Relaxed structures from a DFT study of these cases:
- the reaction [C2H3O2]* + Mo(PhEt)2 → [C2H3O2]Mo(PhEt)* + PhEt (Mo(PhEt)2 = bis(ethylbenzene)molybdenum) at a full inhibitor layer of acetic acid (bound by AcOH + OH* → C2H3O2* + H2O; 3.4 per nm²), less one molecule per cell, on amorphous SiO2 with 4.1 OH per nm²
- the reaction [C2H3O2]* + Mo(PhEt)2 → [C2H3O2]Mo(PhEt)* + PhEt (Mo(PhEt)2 = bis(ethylbenzene)molybdenum) at a full inhibitor layer of acetic acid (bound by AcOH + OH* → C2H3O2* + H2O; 3.4 per nm²) on amorphous SiO2 with 4.1 OH per nm²
- the reaction O-H* + Mo(PhEt)2 → O-Mo(PhEt)(PhEt·H)* (Mo(PhEt)2 = bis(ethylbenzene)molybdenum) at a full inhibitor layer of acetic acid (bound by AcOH + OH* → C2H3O2* + H2O; 3.4 per nm²), less one molecule per cell, on amorphous SiO2 with 4.1 OH per nm²
- bis(ethylbenzene)molybdenum adsorbed on a full inhibitor layer of acetic acid (bound by AcOH + OH* → C2H3O2* + H2O; 3.4 per nm²) on amorphous SiO2 with 4.1 OH per nm²
- the reaction O-H* + Mo(PhEt)2 → O-Mo(PhEt)(PhEt·H)* (Mo(PhEt)2 = bis(ethylbenzene)molybdenum) at a full inhibitor layer of acetic acid (bound by AcOH + OH* → C2H3O2* + H2O; 3.4 per nm²) on amorphous SiO2 with 4.1 OH per nm²
- bis(ethylbenzene)molybdenum adsorbed on a full inhibitor layer of acetic acid (bound by AcOH + OH* → C2H3O2* + H2O; 3.4 per nm²), less one molecule per cell, on amorphous SiO2 with 4.1 OH per nm²

They can include metastable forms and reference structures, such as a clean host or a free molecule. Learned potentials proposed many of the starting structures, and made any amorphous part.

A molecule (C16H20Mo), relaxed in r2SCAN+rVV10:
37
C16H20Mo
Mo 0.586 0.751 -0.647
C 1.618 -2.426 2.743
C 0.654 -1.687 1.812
C 1.365 -0.689 0.945
C 1.58 0.641 1.396
C 2.302 1.569 0.607
C 2.823 1.173 -0.65
C 2.625 -0.153 -1.108
C 1.902 -1.074 -0.313
H 1.088 -3.146 3.367
H 2.374 -2.964 2.168
H 2.138 -1.724 3.398
H -0.108 -1.171 2.403
H 0.128 -2.405 1.177
H 1.169 0.95 2.351
H 2.444 2.584 0.957
H 3.363 1.885 -1.263
H 3.014 -0.457 -2.073
H 1.738 -2.085 -0.672
C -3.959 -0.571 -0.159
C -2.472 -0.642 0.193
C -1.656 0.317 -0.625
C -1.45 1.652 -0.185
C -0.732 2.577 -0.981
C -0.209 2.175 -2.234
C -0.414 0.85 -2.69
C -1.134 -0.07 -1.888
H -4.54 -1.272 0.441
H -4.35 0.433 0.015
H -4.119 -0.809 -1.212
H -2.101 -1.658 0.032
H -2.331 -0.42 1.254
H -1.837 1.957 0.781
H -0.57 3.588 -0.624
H 0.355 2.876 -2.838
H -0.009 0.535 -3.645
H -1.276 -1.089 -2.231

A slab (C26H42MoO65Si29), relaxed in r2SCAN+rVV10 with the first 34 atoms held:
163
Lattice="12.0481 0 0 -0.1842 12.0409 0 0 0 32.5" pbc="T T F"
H 6.495 8.504 6
H 1.397 2.37 6.221
H 5.891 4.253 6.189
H 11.44 11.547 6.236
O 0.269 11.591 6.618
O 0.771 2.226 6.933
O 8.161 3.645 7.092
H 10.633 4.226 7.212
Si 6.606 3.958 7.436
Si 6.571 8.685 7.449
Si 0.771 0.764 7.654
O 7.192 10.182 7.744
H 2.94 4.14 7.884
Si 9.444 3.98 8.027
O 5.941 2.668 8.148
O 7.549 7.546 8.092
O 5.076 8.57 8.086
O 2.237 0.405 8.21
O 6.488 5.182 8.481
O 9.145 0.083 8.704
O 11.695 0.874 8.784
O 9.067 5.368 8.81
O 3.884 10.753 8.875
O 9.703 2.679 8.951
Si 7.654 6.183 8.968
Si 7.948 10.878 9.001
Si 3.326 0.06 9.347
Si 10.2 1.178 9.301
Si 4.285 9.267 9.312
O 8.806 9.659 9.647
O 2.968 8.441 9.835
O 6.863 11.426 10.101
O 5.329 9.28 10.562
O 2.308 11.819 10.685
Si 3.009 4.298 9.33
O 3.031 5.894 9.453
O 4.473 1.161 9.657
Si 5.355 2.515 9.656
O 4.374 3.741 9.992
O 1.796 3.613 10.16
O 7.319 6.445 10.523
Si 2.861 7.02 10.567
O 6.54 2.634 10.765
O 10.321 1.096 10.908
Si 9.201 9.483 11.216
O 1.408 6.79 11.252
O 10.679 10.022 11.491
O 11.73 3.26 11.56
O 4.137 7.028 11.581
Si 1.298 3.314 11.677
O 9.019 7.968 11.728
Si 7.099 11.479 11.711
O 9.035 3.179 11.77
Si 10.444 2.363 11.923
Si 4.977 8.397 11.924
Si 7.592 2.456 11.977
Si 7.688 7.074 11.956
Si 1.994 0.289 12.136
O 7.898 0.874 12.087
O 8.179 10.365 12.091
O 1.974 1.929 12.218
O 0.292 11.847 12.305
O 6.414 7.933 12.517
O 1.669 4.589 12.647
Si 1.14 6.136 12.712
O 5.855 11.247 12.723
Si 11.405 10.645 12.795
O 3.989 9.234 12.883
O 8.03 5.928 13.04
O 2.737 11.581 13.229
O 11.654 6.193 13.26
O 10.692 1.848 13.43
O 7.044 2.867 13.449
O 0.228 9.404 13.354
O 1.897 7.186 13.71
H 5.565 5.179 13.814
O 10.31 11.28 13.843
Si 3.341 10.262 13.963
Si 1.125 8.493 14.35
Si 5.871 11.343 14.363
Si 10.179 0.721 14.452
H 4.086 5.927 14.492
Si 8.447 5.846 14.601
C 5.094 5.582 14.712
O 6.088 0.849 14.777
O 8.655 1.111 14.831
Si 7.258 1.943 14.779
Si 11.282 6.528 14.826
O 9.708 6.827 14.909
O 2.273 9.472 14.894
O 7.173 10.477 14.881
O 4.511 10.744 14.947
O 8.94 4.363 14.994
O 0.92 0.164 15.3
C 5.895 6.701 15.292
H 5.064 4.769 15.443
O 0.054 7.827 15.375
O 7.218 6.407 15.513
O 11.844 5.188 15.612
O 5.466 7.766 15.632
H 8.579 4.016 15.825
H 9.426 9.704 15.845
O 10.912 0.798 15.931
O 7.064 2.901 16.08
C 0.124 0.365 16.184
C 7.465 10.451 16.214
H 8.245 8.516 16.361
C 8.592 9.537 16.529
H 4.52 2.078 16.678
H 0.666 3.094 16.694
C -0.023 5.098 16.955
O 6.842 11.115 17.005
H 1.913 4.271 17.076
H 5.576 0.84 17.333
C 6.434 2.8 17.308
C 0.888 3.966 17.307
C 5.277 1.883 17.448
H 8.726 0.897 17.548
H 10.234 2.86 17.465
C 0.366 0.162 17.642
H 8.891 9.652 17.567
O 11.518 5.871 17.724
H 1.429 0.046 17.833
H 9.034 6.973 17.818
H 4.319 6.932 17.937
H 6.524 6.991 17.861
H 11.707 11.293 17.949
O 6.758 3.64 18.149
H 11.98 0.977 18.222
H 4.535 5.189 18.157
C 8.79 1.568 18.394
H 4.847 2.031 18.436
C 9.649 2.667 18.359
H 0.815 3.736 18.366
C 4.16 6.103 18.627
C 8.492 6.729 18.721
H 3.082 6.001 18.771
C 7.068 6.792 18.774
Mo 7.82 4.773 19.432
H 7.317 0.507 19.538
C 8.007 1.345 19.524
C 9.836 3.481 19.496
H 10.672 4.167 19.537
C 6.353 6.394 19.929
H 10.293 6.442 19.904
C 9.212 6.46 19.926
C 4.849 6.333 19.968
H 4.474 7.267 20.406
C 8.078 2.198 20.626
C 9.057 3.229 20.659
H 4.566 5.538 20.666
C 7.095 6.011 21.096
C 8.511 6.152 21.108
H 6.303 1.491 21.583
H 9.349 3.65 21.613
C 7.271 1.917 21.864
H 6.568 5.719 21.996
H 9.062 5.871 21.997
H 7.993 12.039 22.318
H 7.064 2.858 22.383
C 7.995 0.955 22.809
H 8.962 1.363 23.111
H 7.409 0.771 23.712

A slab (C26H42MoO65Si29), relaxed in r2SCAN+rVV10 with the first 34 atoms held:
163
Lattice="12.0481 0 0 -0.1842 12.0409 0 0 0 32.5" pbc="T T F"
H 6.495 8.504 6
H 1.397 2.37 6.221
H 5.891 4.253 6.189
H 11.44 11.547 6.236
O 0.269 11.591 6.618
O 0.771 2.226 6.933
O 8.161 3.645 7.092
H 10.633 4.226 7.212
Si 6.606 3.958 7.436
Si 6.571 8.685 7.449
Si 0.771 0.764 7.654
O 7.192 10.182 7.744
H 2.94 4.14 7.884
Si 9.444 3.98 8.027
O 5.941 2.668 8.148
O 7.549 7.546 8.092
O 5.076 8.57 8.086
O 2.237 0.405 8.21
O 6.488 5.182 8.481
O 9.145 0.083 8.704
O 11.695 0.874 8.784
O 9.067 5.368 8.81
O 3.884 10.753 8.875
O 9.703 2.679 8.951
Si 7.654 6.183 8.968
Si 7.948 10.878 9.001
Si 3.326 0.06 9.347
Si 10.2 1.178 9.301
Si 4.285 9.267 9.312
O 8.806 9.659 9.647
O 2.968 8.441 9.835
O 6.863 11.426 10.101
O 5.329 9.28 10.562
O 2.308 11.819 10.685
Si 2.999 4.3 9.328
O 3 5.895 9.471
O 4.473 1.164 9.662
Si 5.352 2.523 9.657
O 4.367 3.748 9.987
O 1.787 3.587 10.136
O 7.312 6.463 10.52
Si 2.847 7.025 10.585
O 6.539 2.663 10.763
O 10.342 1.105 10.907
Si 9.206 9.48 11.214
O 1.419 6.785 11.316
O 10.693 10.01 11.472
O 11.745 3.282 11.584
O 4.139 7.037 11.584
Si 1.318 3.317 11.668
O 9.009 7.971 11.742
Si 7.111 11.484 11.709
O 9.051 3.177 11.772
Si 10.465 2.369 11.929
Si 4.974 8.404 11.922
O 7.899 0.888 12.047
Si 7.6 2.469 11.964
Si 7.669 7.083 11.963
Si 2.009 0.297 12.134
O 8.206 10.385 12.093
O 1.978 1.927 12.208
O 0.321 11.824 12.329
O 6.41 7.963 12.525
O 1.761 4.57 12.622
O 5.889 11.25 12.749
Si 1.23 6.103 12.791
Si 11.439 10.604 12.776
O 3.996 9.251 12.887
O 7.97 5.928 13.039
O 2.771 11.623 13.235
O 0.255 9.351 13.306
O 10.744 1.808 13.418
O 11.762 6.081 13.392
O 7.055 2.849 13.451
O 1.974 7.221 13.723
O 10.374 11.224 13.86
Si 3.352 10.293 13.954
H 5.586 4.641 14.196
Si 1.157 8.495 14.342
Si 10.229 0.673 14.427
Si 5.892 11.361 14.385
Si 8.55 5.732 14.535
H 5.128 6.314 14.451
O 9.203 4.262 14.62
O 8.675 0.995 14.714
Si 7.337 1.9 14.747
O 6.11 0.862 14.806
O 9.703 6.852 14.838
C 5.228 5.349 14.949
Si 11.28 6.544 14.884
O 2.267 9.524 14.882
O 7.158 10.458 14.945
O 4.532 10.737 14.953
H 4.266 5.022 15.337
O 0.081 7.847 15.379
H 9.403 3.928 15.525
O 1.578 4.986 15.536
O 0.924 0.161 15.589
O 7.428 6.016 15.681
H 9.444 9.569 15.701
O 10.857 0.82 15.941
O 11.476 5.363 16.031
H 3.536 7.532 16.031
O 7.248 2.747 16.133
C 6.232 5.44 16.051
C 0.622 4.765 16.241
C 7.614 10.528 16.228
C 0.049 0.471 16.359
H 8.26 8.527 16.463
H 5.524 8.952 16.531
C 8.691 9.532 16.49
C 4.005 7.487 17.006
H 2.779 11.061 17
O 7.163 11.31 17.027
O 9.223 3.207 17.076
C 8.073 2.845 17.2
O 6.083 5.082 17.181
C 5.147 8.274 17.286
H 1.467 3.204 17.406
H 11.711 3.293 17.427
C 0.596 3.854 17.417
H 0.928 9.475 17.476
H 9.133 9.713 17.466
H 2.626 6.006 17.772
C 0.139 0.499 17.851
C 3.482 6.629 18.002
H 11.287 8.096 18.02
C 2.662 10.663 17.999
H 1.164 0.66 18.173
H 11.7 11.558 18.222
H 11.505 1.238 18.265
H 0.608 4.463 18.326
H 0.547 6.951 18.27
C 1.602 9.759 18.277
H 7.148 1.422 18.431
C 7.409 2.482 18.475
H 6.485 3.053 18.557
C 5.742 8.221 18.568
C 11.781 7.477 18.772
Mo 3.546 8.758 18.824
H 6.596 8.85 18.794
H 4.402 11.683 18.794
C 3.57 11.026 19.022
H 11.05 6.747 19.124
H 4.043 3.829 19.156
H 8.067 2.681 19.316
C 4.066 6.564 19.29
C 5.199 7.372 19.566
C 1.429 9.216 19.581
C 0.28 8.304 19.928
C 4.187 4.221 20.166
H 2.448 5.506 20.177
H 5.263 4.294 20.337
C 3.531 5.596 20.306
C 3.427 10.473 20.317
H 11.516 8.908 20.356
H 5.651 7.337 20.551
C 2.36 9.579 20.59
H 0.611 7.639 20.731
H 3.772 3.506 20.879
H 4.136 10.726 21.097
H 3.697 5.991 21.312
H 2.259 9.15 21.582

A slab (C26H42MoO65Si29), relaxed in r2SCAN+rVV10 with the first 34 atoms held:
163
Lattice="12.0481 0 0 -0.1842 12.0409 0 0 0 32.5" pbc="T T F"
H 6.495 8.504 6
H 1.397 2.37 6.221
H 5.891 4.253 6.189
H 11.44 11.547 6.236
O 0.269 11.591 6.618
O 0.771 2.226 6.933
O 8.161 3.645 7.092
H 10.633 4.226 7.212
Si 6.606 3.958 7.436
Si 6.571 8.685 7.449
Si 0.771 0.764 7.654
O 7.192 10.182 7.744
H 2.94 4.14 7.884
Si 9.444 3.98 8.027
O 5.941 2.668 8.148
O 7.549 7.546 8.092
O 5.076 8.57 8.086
O 2.237 0.405 8.21
O 6.488 5.182 8.481
O 9.145 0.083 8.704
O 11.695 0.874 8.784
O 9.067 5.368 8.81
O 3.884 10.753 8.875
O 9.703 2.679 8.951
Si 7.654 6.183 8.968
Si 7.948 10.878 9.001
Si 3.326 0.06 9.347
Si 10.2 1.178 9.301
Si 4.285 9.267 9.312
O 8.806 9.659 9.647
O 2.968 8.441 9.835
O 6.863 11.426 10.101
O 5.329 9.28 10.562
O 2.308 11.819 10.685
Si 3.001 4.3 9.328
O 3.004 5.894 9.47
O 4.473 1.164 9.662
Si 5.352 2.522 9.656
O 4.368 3.747 9.988
O 1.789 3.587 10.138
O 7.31 6.462 10.52
Si 2.848 7.024 10.584
O 6.541 2.662 10.762
O 10.341 1.105 10.907
Si 9.204 9.479 11.216
O 1.418 6.781 11.31
O 10.691 10.003 11.48
O 11.747 3.28 11.584
O 4.137 7.038 11.585
Si 1.319 3.316 11.669
O 9.005 7.97 11.741
Si 7.11 11.486 11.708
O 9.052 3.178 11.772
Si 10.465 2.368 11.929
Si 4.973 8.405 11.922
O 7.901 0.889 12.05
Si 7.601 2.47 11.963
Si 7.666 7.082 11.963
Si 2.003 0.295 12.133
O 8.203 10.385 12.093
O 1.979 1.925 12.209
O 0.312 11.83 12.322
O 6.408 7.962 12.526
O 1.761 4.568 12.625
O 5.881 11.258 12.741
Si 1.229 6.102 12.785
Si 11.438 10.606 12.78
O 3.998 9.254 12.889
O 7.966 5.926 13.038
O 2.754 11.613 13.238
O 0.269 9.364 13.312
O 10.741 1.81 13.419
O 7.055 2.854 13.449
O 11.762 6.077 13.387
O 1.973 7.218 13.719
O 10.372 11.226 13.863
Si 3.348 10.29 13.958
H 5.603 4.699 14.209
Si 1.163 8.492 14.344
Si 10.226 0.675 14.429
Si 5.886 11.368 14.378
Si 8.542 5.743 14.537
O 9.182 4.268 14.637
H 5.022 6.314 14.578
O 8.673 1.001 14.722
Si 7.335 1.907 14.746
O 6.11 0.867 14.802
O 9.703 6.857 14.827
Si 11.278 6.542 14.877
O 2.282 9.507 14.895
O 7.15 10.455 14.926
C 5.219 5.332 15.014
O 4.525 10.752 14.951
H 4.3 4.914 15.415
O 0.08 7.844 15.373
H 9.384 3.941 15.544
O 0.908 0.095 15.611
O 1.583 5.001 15.578
O 7.422 6.055 15.677
H 9.437 9.582 15.711
O 10.86 0.825 15.941
O 11.464 5.357 16.02
O 7.237 2.753 16.132
C 6.25 5.455 16.087
C 7.584 10.505 16.216
C 0.609 4.763 16.252
H 3.106 7.099 16.288
H 5.021 8.717 16.272
C 0.036 0.436 16.371
H 8.249 8.506 16.417
C 8.666 9.515 16.479
O 7.113 11.272 17.019
O 9.206 3.207 17.092
H 2.787 11.036 17.089
C 8.058 2.836 17.205
O 6.14 5.109 17.226
C 3.726 7.222 17.168
C 4.823 8.116 17.153
H 11.688 3.227 17.338
H 1.442 3.207 17.435
C 0.548 3.824 17.405
H 0.9 9.467 17.47
H 9.081 9.678 17.47
C 0.113 0.465 17.864
H 11.212 8.107 17.935
C 2.633 10.616 18.076
H 1.139 0.592 18.196
H 0.472 6.957 18.159
H 11.637 11.535 18.234
H 11.5 1.226 18.271
H 0.469 4.408 18.326
H 2.614 5.775 18.342
C 3.445 6.473 18.337
C 5.621 8.272 18.313
H 6.435 8.987 18.321
C 1.55 9.723 18.299
H 7.096 1.398 18.394
C 7.39 2.448 18.47
H 6.483 3.044 18.575
C 11.694 7.457 18.668
Mo 3.467 8.689 18.879
H 10.96 6.709 18.972
H 4.352 11.605 18.958
C 3.508 10.948 19.139
H 8.055 2.602 19.315
C 4.243 6.609 19.5
C 5.332 7.515 19.476
C 1.332 9.148 19.581
H 4.399 3.866 19.706
C 0.167 8.235 19.868
H 11.398 8.831 20.298
H 5.943 7.637 20.365
C 3.315 10.367 20.415
H 5.799 4.576 20.503
C 4.723 4.411 20.595
C 2.236 9.472 20.629
C 3.984 5.747 20.702
H 0.474 7.538 20.653
H 2.909 5.57 20.796
H 4.001 10.592 21.223
H 4.543 3.784 21.47
H 4.299 6.277 21.605
H 2.096 9.021 21.606

A slab (C10H22O65Si29), relaxed in r2SCAN+rVV10 with the first 34 atoms held:
126
Lattice="12.0481 0 0 -0.1842 12.0409 0 0 0 27.5" pbc="T T F"
H 6.495 8.504 6
H 1.397 2.37 6.221
H 5.891 4.253 6.189
H 11.44 11.547 6.235
O 0.269 11.591 6.618
O 0.771 2.226 6.933
O 8.161 3.645 7.092
H 10.633 4.226 7.212
Si 6.606 3.958 7.436
Si 6.571 8.685 7.449
Si 0.771 0.764 7.654
O 7.192 10.182 7.743
H 2.94 4.14 7.884
Si 9.444 3.98 8.027
O 5.941 2.668 8.148
O 7.549 7.546 8.092
O 5.076 8.57 8.086
O 2.237 0.405 8.21
O 6.488 5.182 8.481
O 9.145 0.083 8.704
O 11.695 0.874 8.784
O 9.067 5.368 8.81
O 3.884 10.753 8.875
O 9.703 2.679 8.951
Si 7.654 6.183 8.968
Si 7.948 10.878 9
Si 3.326 0.06 9.347
Si 10.2 1.178 9.301
Si 4.285 9.267 9.312
O 8.806 9.659 9.647
O 2.968 8.441 9.835
O 6.863 11.426 10.101
O 5.329 9.28 10.562
O 2.308 11.819 10.685
Si 3.003 4.295 9.329
O 2.996 5.889 9.475
O 4.473 1.164 9.66
Si 5.353 2.52 9.656
O 4.374 3.749 9.989
O 1.795 3.57 10.133
O 7.306 6.457 10.519
Si 2.842 7.024 10.584
O 6.542 2.645 10.762
O 10.337 1.104 10.908
Si 9.199 9.473 11.215
O 1.41 6.788 11.308
O 10.687 9.99 11.486
O 11.746 3.28 11.573
O 4.134 7.038 11.584
Si 1.319 3.308 11.664
O 9.004 7.963 11.738
Si 7.108 11.484 11.711
O 9.049 3.177 11.766
Si 10.464 2.371 11.924
Si 4.971 8.404 11.922
Si 7.602 2.464 11.965
Si 7.664 7.078 11.959
Si 1.999 0.287 12.134
O 7.906 0.882 12.072
O 8.193 10.375 12.091
O 1.971 1.919 12.215
O 0.307 11.816 12.297
O 6.408 7.957 12.523
O 1.758 4.571 12.608
O 5.878 11.261 12.745
Si 1.22 6.102 12.78
Si 11.423 10.613 12.781
O 4.005 9.243 12.904
O 7.966 5.923 13.036
O 2.758 11.593 13.225
O 10.737 1.829 13.42
O 7.054 2.863 13.445
O 11.753 6.071 13.387
O 0.238 9.376 13.357
O 1.958 7.222 13.713
O 10.342 11.251 13.842
Si 3.351 10.284 13.968
H 5.601 4.848 14.069
Si 10.231 0.698 14.437
H 5.079 6.497 14.359
Si 1.152 8.488 14.357
Si 5.888 11.376 14.384
Si 8.541 5.719 14.53
O 9.184 4.245 14.619
O 6.128 0.876 14.807
O 8.7 1.07 14.793
Si 7.333 1.939 14.759
C 5.192 5.517 14.829
Si 11.281 6.519 14.887
O 9.702 6.824 14.853
O 2.278 9.501 14.905
O 7.16 10.478 14.932
O 4.528 10.756 14.958
O 0.975 0.274 15.225
H 4.222 5.165 15.168
O 0.083 7.818 15.392
H 9.392 3.913 15.521
O 1.567 4.914 15.483
O 7.414 6.001 15.676
H 9.445 9.599 15.718
O 10.951 0.757 15.929
O 11.478 5.319 16.015
C 6.126 5.642 15.988
C 0.186 0.37 16.13
O 7.162 2.828 16.123
C 0.609 4.673 16.176
C 7.603 10.54 16.222
H 8.248 8.532 16.414
C 8.672 9.536 16.486
O 7.154 11.326 17.017
O 9.155 3.201 17.079
O 5.83 5.503 17.14
C 7.972 2.962 17.199
H 11.713 3.053 17.168
H 1.466 3.078 17.282
C 0.556 3.672 17.279
H 9.087 9.689 17.478
C 0.47 0.056 17.562
H 1.359 12.029 17.722
H -0.171 11.131 17.792
H 0.013 0.792 18.221
H 0.452 4.2 18.23
H 6.816 1.812 18.525
C 7.243 2.816 18.482
H 6.419 3.532 18.492
H 7.913 2.987 19.319

A slab (C26H42MoO65Si29), relaxed in r2SCAN+rVV10 with the first 34 atoms held:
163
Lattice="12.0481 0 0 -0.1842 12.0409 0 0 0 32.5" pbc="T T F"
H 6.495 8.504 6
H 1.397 2.37 6.221
H 5.891 4.253 6.189
H 11.44 11.547 6.236
O 0.269 11.591 6.618
O 0.771 2.226 6.933
O 8.161 3.645 7.092
H 10.633 4.226 7.212
Si 6.606 3.958 7.436
Si 6.571 8.685 7.449
Si 0.771 0.764 7.654
O 7.192 10.182 7.744
H 2.94 4.14 7.884
Si 9.444 3.98 8.027
O 5.941 2.668 8.148
O 7.549 7.546 8.092
O 5.076 8.57 8.086
O 2.237 0.405 8.21
O 6.488 5.182 8.481
O 9.145 0.083 8.704
O 11.695 0.874 8.784
O 9.067 5.368 8.81
O 3.884 10.753 8.875
O 9.703 2.679 8.951
Si 7.654 6.183 8.968
Si 7.948 10.878 9.001
Si 3.326 0.06 9.347
Si 10.2 1.178 9.301
Si 4.285 9.267 9.312
O 8.806 9.659 9.647
O 2.968 8.441 9.835
O 6.863 11.426 10.101
O 5.329 9.28 10.562
O 2.308 11.819 10.685
Si 3.014 4.302 9.323
O 3.04 5.897 9.446
O 4.474 1.162 9.66
Si 5.353 2.518 9.656
O 4.374 3.744 9.993
O 1.8 3.594 10.132
O 7.352 6.406 10.548
Si 2.845 7.018 10.562
O 6.537 2.652 10.769
O 10.316 1.091 10.912
O 1.387 6.755 11.224
Si 9.205 9.47 11.215
O 11.743 3.261 11.543
O 10.694 9.989 11.493
O 4.115 7.039 11.585
O 9.051 3.185 11.73
Si 1.313 3.317 11.654
O 9.002 7.965 11.743
Si 7.107 11.477 11.707
Si 10.457 2.372 11.907
Si 4.959 8.407 11.921
Si 7.603 2.487 11.966
Si 7.675 7.058 11.994
Si 1.979 0.288 12.127
O 7.85 0.894 12.119
O 8.223 10.401 12.084
O 1.969 1.928 12.211
O 0.275 11.847 12.289
O 6.4 7.954 12.488
O 1.704 4.589 12.607
Si 1.167 6.135 12.717
O 5.863 11.162 12.689
Si 11.387 10.65 12.795
O 3.989 9.24 12.905
O 7.969 6.001 13.187
O 2.705 11.574 13.222
O 11.691 6.136 13.302
O 10.688 1.896 13.437
O 0.168 9.431 13.443
O 7.141 2.959 13.46
O 1.908 7.284 13.606
O 10.287 11.324 13.815
Si 3.328 10.274 13.972
H 5.68 5.598 14.242
H 4.203 6.601 14.337
Si 5.865 11.342 14.318
Si 1.125 8.5 14.362
Si 10.191 0.751 14.45
O 6.09 0.879 14.572
Si 7.276 1.932 14.714
H 4.573 3.075 14.77
Si 8.216 6.277 14.798
Si 11.251 6.523 14.831
O 8.682 1.162 14.869
C 5.106 6.287 14.86
O 9.714 6.931 14.908
O 2.266 9.489 14.913
O 7.2 10.576 14.902
O 4.482 10.843 14.928
O 7.202 7.53 15.21
O 0.922 0.153 15.279
C 5.854 7.51 15.308
O 1.64 5.109 15.371
O 0.114 7.755 15.4
O 8.022 5.108 15.822
O 11.485 5.172 15.786
H 4.78 5.776 15.768
O 5.286 8.458 15.784
O 10.923 0.783 15.936
C 4.532 2.981 15.859
C 0.669 4.627 15.906
H 9.572 10.225 15.866
H 4.289 1.937 16.072
O 6.956 2.699 16.128
C 0.124 0.315 16.169
H 1.34 2.661 16.217
H 3.763 3.647 16.241
C 7.527 10.716 16.22
C 5.841 3.334 16.466
H 8.602 8.92 16.487
C 8.78 9.991 16.578
C 0.724 3.392 16.743
H 11.786 2.996 16.961
H 9.626 3.521 17.022
O 6.857 11.383 16.967
O 5.923 4.205 17.339
C 0.364 0.031 17.614
H 6.828 8.407 17.63
H 9.068 10.244 17.595
H 1.228 3.634 17.682
H 2.92 6.058 17.705
H 1.237 11.903 17.792
Mo 7.691 5.071 17.933
H 11.669 11.172 17.883
C 9.416 3.853 18.04
H 12.026 0.84 18.234
H 11.177 5.131 18.19
H 4.558 7.762 18.322
H 7.8 2.41 18.438
C 6.742 7.947 18.615
C 5.424 7.245 18.718
H 8.887 7.395 18.725
C 10.464 4.547 18.759
C 2.788 5.985 18.788
C 8.414 3.185 18.886
C 7.883 6.992 18.878
H 1.877 5.412 18.981
H 4.109 4.305 19.077
H 2.622 6.995 19.168
C 5.302 6.039 19.308
H 6.777 8.789 19.328
C 3.985 5.326 19.456
C 6.475 5.335 19.832
C 7.739 5.98 19.891
C 10.615 4.442 20.11
C 8.698 3.014 20.28
H 6.298 4.473 20.466
H 3.79 5.21 20.529
H 11.426 4.976 20.597
H 8.509 5.679 20.586
H 8.06 2.346 20.853
C 9.743 3.632 20.906
H 0.095 2.947 22.127
H 11.082 1.541 22.167
C 10.037 3.431 22.365
C 11.252 2.529 22.597
H 10.217 4.402 22.841
H 9.161 2.999 22.854
H 11.458 2.409 23.662
